Relaxed structures from a DFT study of these cases:
- the reaction Hf(C2H5)2* + F* + C2H6(g) → Hf(C2H5)3* + HF(g) at a top Hf atom (originally bonded to 6 F) on amorphous HfF4
- the reaction Hf(C2H5)3* + F* → Hf vacancy + HfF(C2H5)3(g) at a top Hf atom (originally bonded to 6 F) on amorphous HfF4
- the reaction Hf* + 4 F* → Hf vacancy + HfF4(g) at a top Hf atom (originally bonded to 6 F) on amorphous HfF4
- the reaction Hf* + 4 F* + 3 C2H6(g) → Hf vacancy + HfF(C2H5)3(g) + 3 HF(g) at a top Hf atom (originally bonded to 6 F) on amorphous HfF4
- the reaction Hf(C2H5)2* + F* + Zn(C2H5)2(g) → Hf(C2H5)3* + ZnF(C2H5)(g) at a top Hf atom (originally bonded to 6 F) on amorphous HfF4
- the reaction Hf* + 4 F* + 3 Zn(C2H5)2(g) → Hf vacancy + HfF(C2H5)3(g) + 3 ZnF(C2H5)(g) at a top Hf atom (originally bonded to 6 F) on amorphous HfF4
- a top Hf atom (originally bonded to 6 F) carrying 2 C2H5 (the surface has 2 F fewer) on amorphous HfF4
- a top Hf atom (originally bonded to 6 F) carrying 3 C2H5 (the surface has 3 F fewer) on amorphous HfF4

They can include metastable forms and reference structures, such as a clean host or a free molecule. Learned potentials proposed many of the starting structures, and made any amorphous part.

A slab (C6F81H15Hf21), relaxed in r2SCAN+rVV10 with the first 41 atoms held:
123
Lattice="11.8 0 0 0 11.8 0 0 0 30" pbc="T T F"
F 5.717 9.584 6
F 1.492 7.548 6.907
F 9.397 2.659 7.144
F 1.214 11.111 7.293
F 5.964 4.958 7.647
F 2.848 3.16 7.697
F 9.274 11.02 7.718
F 5.382 11.571 7.737
F 3.58 6.214 7.822
F 3.494 8.928 7.803
Hf 5.394 9.531 7.841
F 5.854 7.575 8.051
F 11.416 1.073 8.326
F 5.754 2.096 8.572
F 0.294 3.442 8.555
F 7.288 9.639 8.612
F 8.407 6.707 8.658
Hf 2.073 7.484 8.687
Hf 10.201 2.698 8.822
F 10.072 4.825 8.817
F 11.653 7.276 8.796
F 3.118 0.094 8.944
F 1.584 5.478 9.087
Hf 5.205 5.897 9.073
Hf 1.021 11.507 9.11
F 1.482 9.423 9.271
Hf 2.189 3.504 9.42
Hf 8.826 10.73 9.517
Hf 5.036 0.693 9.615
F 9.318 0.978 9.594
F 9.474 8.8 9.646
Hf 9.971 6.732 9.745
F 4.931 10.3 9.732
F 11.016 10.793 9.744
F 8.427 3.249 9.844
F 3.878 7.447 9.807
F 1.375 1.622 9.867
F 7.02 11.754 9.894
F 3.743 4.77 10.005
F 3.712 2.307 10.123
F 6.196 4.356 10.172
F 6.282 6.851 10.53
F 1.65 7.303 10.815
F 10.871 2.771 10.884
F 10.92 5.314 10.981
F 1.703 11.211 11.13
F 6.005 1.901 11.162
F 1.292 3.922 11.311
F 8.658 6.605 11.292
F 11.035 7.682 11.364
F 4.114 0.258 11.458
Hf 7.327 3.379 11.544
F 7.419 8.907 11.581
F 9.02 11.052 11.583
F 8.399 1.635 12.023
F 11.29 0.334 12.142
F 9.123 4.052 12.184
F 6.867 5.149 12.389
F 2.388 9.218 12.405
Hf 11.286 4.024 12.524
Hf 7.011 7.263 12.501
F 4.972 7.127 12.618
Hf 0.893 7.796 12.573
F 11.546 9.466 12.772
Hf 2.881 11.176 12.783
F 4.662 10.164 12.863
F 2.323 1.373 13.043
F 0.351 5.926 13.002
Hf 9.673 0.482 13.128
F 4.226 4.394 13.283
F 2.561 6.774 13.358
F 10.557 2.349 13.451
F 6.732 2.882 13.495
F 1.144 3.475 13.731
F 4.552 1.378 13.836
F 8.578 6.921 13.764
F 6.658 8.764 13.998
F 9.461 10.418 13.973
F 1.207 11.011 13.971
F 10.377 4.841 14.111
F 6.601 11.467 14.057
Hf 3.087 2.88 14.316
Hf 4.203 6.237 14.464
F 6.196 6.254 14.45
F 1.05 8.456 14.539
F 8.377 1.252 14.622
F 4.136 8.325 14.73
F 10.898 0.21 14.828
Hf 11.39 9.984 14.843
F 3.45 10.865 14.776
F 10.424 8.252 14.949
Hf 5.331 10.013 14.914
Hf 6.364 1.557 15.067
F 2.847 4.735 15.17
F 4.919 3.029 15.455
Hf 9.394 6.278 15.655
F 2.449 1.974 15.816
H 0.333 6.066 15.827
H 7.267 4.487 15.856
F 5.344 0.036 16.007
H 8.82 3.643 15.973
H 8.482 9.646 16.127
C 8.257 4.52 16.333
F 4.371 6.343 16.335
C 11.35 5.936 16.588
F 5.75 9.313 16.601
F 0.166 10.121 16.624
F 6.981 1.829 16.807
H 11.346 4.854 16.803
H 7.339 7.485 16.936
C 8.419 7.668 17.05
C 8.689 9.172 17.095
H 9.733 9.377 17.354
H 11.716 7.8 17.672
H 8.078 9.694 17.836
C 8.112 4.456 17.861
C 11.709 6.723 17.853
H 8.661 7.235 18.033
H 7.744 3.488 18.205
H 7.417 5.218 18.218
H 0.899 6.459 18.238
H 9.068 4.631 18.364
H 10.993 6.539 18.656

A slab (C6F81H15Hf21), relaxed in r2SCAN+rVV10 with the first 41 atoms held:
123
Lattice="11.8 0 0 0 11.8 0 0 0 30" pbc="T T F"
F 5.717 9.584 6
F 1.492 7.548 6.907
F 9.397 2.659 7.144
F 1.214 11.111 7.293
F 5.964 4.958 7.647
F 2.848 3.16 7.697
F 9.274 11.02 7.718
F 5.382 11.571 7.737
F 3.58 6.214 7.822
F 3.494 8.928 7.803
Hf 5.394 9.531 7.841
F 5.854 7.575 8.051
F 11.416 1.073 8.326
F 5.754 2.096 8.572
F 0.294 3.442 8.555
F 7.288 9.639 8.612
F 8.407 6.707 8.658
Hf 2.073 7.484 8.687
Hf 10.201 2.698 8.822
F 10.072 4.825 8.817
F 11.653 7.276 8.796
F 3.118 0.094 8.944
F 1.584 5.478 9.087
Hf 5.205 5.897 9.073
Hf 1.021 11.507 9.11
F 1.482 9.423 9.271
Hf 2.189 3.504 9.42
Hf 8.826 10.73 9.517
Hf 5.036 0.693 9.615
F 9.318 0.978 9.594
F 9.474 8.8 9.646
Hf 9.971 6.732 9.745
F 4.931 10.3 9.732
F 11.016 10.793 9.744
F 8.427 3.249 9.844
F 3.878 7.447 9.807
F 1.375 1.622 9.867
F 7.02 11.754 9.894
F 3.743 4.77 10.005
F 3.712 2.307 10.123
F 6.196 4.356 10.172
F 6.28 6.84 10.538
F 1.658 7.314 10.828
F 10.877 2.755 10.879
F 10.923 5.307 10.978
F 6.015 1.902 11.138
F 1.688 11.216 11.141
F 1.3 3.913 11.31
F 8.669 6.591 11.296
F 11.044 7.688 11.342
F 4.089 0.278 11.472
Hf 7.327 3.389 11.539
F 7.448 8.892 11.536
F 9.008 11.05 11.595
F 8.401 1.643 12.026
F 11.276 0.276 12.179
F 9.132 4.05 12.197
F 6.876 5.161 12.4
F 2.342 9.235 12.447
Hf 11.302 4.011 12.515
Hf 7.031 7.275 12.508
F 4.973 7.175 12.624
Hf 0.872 7.808 12.576
F 11.429 9.413 12.838
Hf 2.856 11.197 12.805
F 4.637 10.182 12.856
F 0.362 5.93 12.976
Hf 9.648 0.484 13.14
F 2.314 1.367 13.123
F 4.232 4.46 13.305
F 10.584 2.324 13.431
F 6.677 2.872 13.435
F 2.55 6.851 13.422
F 1.173 3.499 13.728
F 8.618 6.983 13.769
F 4.56 1.473 13.883
F 6.682 8.845 13.925
F 9.392 10.444 14.042
F 1.19 10.944 14.015
F 6.597 11.576 14.015
F 10.455 4.77 14.14
Hf 3.102 2.938 14.352
F 6.215 6.344 14.441
Hf 4.22 6.299 14.479
F 8.393 1.308 14.65
F 0.895 8.408 14.583
F 10.892 0.215 14.838
H 8.211 3.891 14.804
F 4.197 8.396 14.792
F 3.484 10.94 14.783
Hf 11.316 9.985 14.893
Hf 5.39 10.099 14.88
Hf 6.39 1.669 15.117
F 2.859 4.798 15.19
F 10.2 8.355 15.254
F 4.94 3.126 15.495
H 0.41 6.357 15.582
C 8.146 4.464 15.727
Hf 9.477 6.24 15.654
F 2.465 2.066 15.872
F 5.388 0.108 16.006
H 7.119 4.66 16.027
F 4.416 6.374 16.35
H 0.022 4.889 16.418
C 11.57 5.957 16.381
H 9.68 3.117 16.538
F 6.06 9.427 16.501
H 7.808 7.836 16.726
F 0.029 10.154 16.688
C 9.029 3.936 16.847
F 6.987 1.9 16.875
H 9.738 4.704 17.257
C 8.444 7.156 17.33
H 8.464 3.634 17.726
C 0.15 6.628 17.706
H 11.771 7.706 17.683
H 9.2 7.819 17.782
H 6.828 5.855 17.985
H 1.206 6.483 17.959
C 7.592 6.508 18.413
H 11.364 6.231 18.539
H 7.071 7.244 19.031
H 8.207 5.901 19.082

A slab (C6F81H15Hf21), relaxed in r2SCAN+rVV10 with the first 41 atoms held:
123
Lattice="11.8 0 0 0 11.8 0 0 0 30" pbc="T T F"
F 5.717 9.584 6
F 1.492 7.548 6.907
F 9.397 2.659 7.144
F 1.214 11.111 7.293
F 5.964 4.958 7.647
F 2.848 3.16 7.697
F 9.274 11.02 7.718
F 5.382 11.571 7.737
F 3.58 6.214 7.822
F 3.494 8.928 7.803
Hf 5.394 9.531 7.841
F 5.854 7.575 8.051
F 11.416 1.073 8.326
F 5.754 2.096 8.572
F 0.294 3.442 8.555
F 7.288 9.639 8.612
F 8.407 6.707 8.658
Hf 2.073 7.484 8.687
Hf 10.201 2.698 8.822
F 10.072 4.825 8.817
F 11.653 7.276 8.796
F 3.118 0.094 8.944
F 1.584 5.478 9.087
Hf 5.205 5.897 9.073
Hf 1.021 11.507 9.11
F 1.482 9.423 9.271
Hf 2.189 3.504 9.42
Hf 8.826 10.73 9.517
Hf 5.036 0.693 9.615
F 9.318 0.978 9.594
F 9.474 8.8 9.646
Hf 9.971 6.732 9.745
F 4.931 10.3 9.732
F 11.016 10.793 9.744
F 8.427 3.249 9.844
F 3.878 7.447 9.807
F 1.375 1.622 9.867
F 7.02 11.754 9.894
F 3.743 4.77 10.005
F 3.712 2.307 10.123
F 6.196 4.356 10.172
F 6.278 6.851 10.538
F 1.657 7.311 10.825
F 10.879 2.761 10.878
F 10.926 5.312 10.975
F 1.695 11.206 11.13
F 6.005 1.902 11.162
F 1.302 3.915 11.311
F 8.665 6.613 11.298
F 11.045 7.682 11.352
F 4.103 0.264 11.459
Hf 7.326 3.383 11.545
F 7.423 8.908 11.57
F 9.019 11.046 11.59
F 8.393 1.633 12.024
F 11.286 0.314 12.152
F 9.127 4.048 12.165
F 6.878 5.162 12.39
F 2.358 9.223 12.434
Hf 11.294 4.017 12.513
Hf 7.02 7.273 12.506
F 4.978 7.144 12.636
Hf 0.883 7.798 12.582
F 11.464 9.417 12.833
Hf 2.868 11.185 12.786
F 4.644 10.168 12.859
F 0.383 5.915 12.981
Hf 9.665 0.485 13.132
F 2.317 1.37 13.07
F 4.231 4.421 13.292
F 10.558 2.347 13.441
F 2.564 6.816 13.403
F 6.743 2.906 13.497
F 1.15 3.479 13.733
F 4.563 1.43 13.826
F 8.608 6.959 13.77
F 6.656 8.791 13.981
F 9.426 10.449 14.026
F 1.196 10.979 13.969
F 6.592 11.5 14.05
F 10.379 4.845 14.069
Hf 3.092 2.902 14.325
Hf 4.217 6.253 14.482
F 6.216 6.266 14.461
F 8.376 1.262 14.63
F 0.946 8.411 14.577
F 10.907 0.234 14.825
F 4.165 8.345 14.777
F 3.444 10.884 14.774
Hf 5.338 10.048 14.909
Hf 11.362 10.004 14.891
Hf 6.367 1.593 15.079
F 2.85 4.756 15.177
F 10.286 8.394 15.247
F 4.929 3.067 15.464
H 8.837 3.535 15.745
H 0.304 6.126 15.661
Hf 9.372 6.248 15.656
F 2.467 1.997 15.83
F 5.311 0.085 15.984
H 7.304 4.413 15.977
C 8.367 4.384 16.26
H 7.908 8.258 16.283
F 4.386 6.343 16.353
C 11.386 5.939 16.474
H 11.417 4.846 16.619
F 5.856 9.419 16.596
F 0.127 10.204 16.668
F 6.964 1.813 16.834
C 8.179 7.468 17.006
H 7.229 6.954 17.208
H 0.058 7.74 17.612
C 0.041 6.656 17.745
C 8.507 4.228 17.783
H 1.048 6.355 18.05
H 8.172 3.251 18.135
H 9.547 4.341 18.107
H 9.626 8.688 18.101
H 7.923 4.983 18.311
C 8.7 8.135 18.279
H 11.175 6.451 18.586
H 7.975 8.837 18.702
H 8.92 7.394 19.051

A slab (C6F81H15Hf21), relaxed in r2SCAN+rVV10 with the first 41 atoms held:
123
Lattice="11.8 0 0 0 11.8 0 0 0 30" pbc="T T F"
F 5.717 9.584 6
F 1.492 7.548 6.907
F 9.397 2.659 7.144
F 1.214 11.111 7.293
F 5.964 4.958 7.647
F 2.848 3.16 7.697
F 9.274 11.02 7.718
F 5.382 11.571 7.737
F 3.58 6.214 7.822
F 3.494 8.928 7.803
Hf 5.394 9.531 7.841
F 5.854 7.575 8.051
F 11.416 1.073 8.326
F 5.754 2.096 8.572
F 0.294 3.442 8.555
F 7.288 9.639 8.612
F 8.407 6.707 8.658
Hf 2.073 7.484 8.687
Hf 10.201 2.698 8.822
F 10.072 4.825 8.817
F 11.653 7.276 8.796
F 3.118 0.094 8.944
F 1.584 5.478 9.087
Hf 5.205 5.897 9.073
Hf 1.021 11.507 9.11
F 1.482 9.423 9.271
Hf 2.189 3.504 9.42
Hf 8.826 10.73 9.517
Hf 5.036 0.693 9.615
F 9.318 0.978 9.594
F 9.474 8.8 9.646
Hf 9.971 6.732 9.745
F 4.931 10.3 9.732
F 11.016 10.793 9.744
F 8.427 3.249 9.844
F 3.878 7.447 9.807
F 1.375 1.622 9.867
F 7.02 11.754 9.894
F 3.743 4.77 10.005
F 3.712 2.307 10.123
F 6.196 4.356 10.172
F 6.276 6.852 10.527
F 1.635 7.314 10.828
F 10.855 2.785 10.891
F 10.9 5.315 10.988
F 1.713 11.227 11.127
F 6.028 1.926 11.178
F 1.275 3.856 11.312
F 8.664 6.6 11.3
F 11.045 7.734 11.302
F 4.136 0.247 11.475
Hf 7.348 3.399 11.542
F 7.439 8.905 11.514
F 9.028 11.072 11.571
F 8.428 1.656 12.048
F 11.297 0.437 12.102
F 9.145 4.076 12.239
F 6.866 5.168 12.386
F 2.396 9.202 12.408
Hf 11.308 4.011 12.51
Hf 7.011 7.286 12.476
F 4.97 7.166 12.645
Hf 0.843 7.813 12.594
F 11.713 9.651 12.682
Hf 2.86 11.151 12.799
F 0.507 5.815 12.865
F 4.653 10.126 12.873
F 2.381 1.39 13.041
Hf 9.7 0.455 13.12
F 4.214 4.444 13.281
F 2.556 6.859 13.442
F 10.549 2.375 13.504
F 6.81 2.948 13.518
F 4.623 1.482 13.821
F 1.134 3.454 13.753
F 8.524 6.981 13.786
F 10.881 7.759 13.825
F 6.698 8.818 13.909
F 9.464 10.301 13.857
F 1.285 11.055 14.043
F 6.574 11.54 13.953
F 10.429 4.997 14.155
Hf 3.108 2.904 14.305
Hf 4.195 6.276 14.49
F 6.171 6.259 14.486
F 8.4 1.193 14.636
F 1.147 8.555 14.591
F 10.881 0.069 14.792
F 4.242 8.391 14.833
Hf 11.329 9.813 14.807
F 3.587 11.004 14.796
Hf 5.423 10.076 14.873
Hf 6.395 1.638 15.045
F 2.851 4.749 15.176
H 0.739 5.966 15.409
F 4.933 3.098 15.455
H 7.98 4.853 15.518
Hf 9.941 6.587 15.455
F 2.503 2.003 15.825
H 8.617 8.471 15.767
F 5.542 0.097 16.063
C 9.608 8.754 16.193
C 0.104 6.076 16.299
H 9.441 9.834 16.315
C 8.457 5.296 16.409
F 4.272 6.398 16.373
F 6.248 9.414 16.449
F 0.212 10.157 16.535
H 11.702 5.026 16.587
F 7.109 2.265 16.662
H 9.04 4.466 16.845
H 6.837 6.627 17.047
H 1.102 7.807 17.192
C 7.377 5.744 17.397
C 0.909 6.754 17.41
H 6.632 4.963 17.568
H 1.879 6.273 17.554
C 9.748 8.188 17.612
H 9.903 7.088 17.664
H 10.624 8.614 18.096
H 8.851 8.359 18.209
H 7.811 5.989 18.369
H 0.385 6.714 18.367
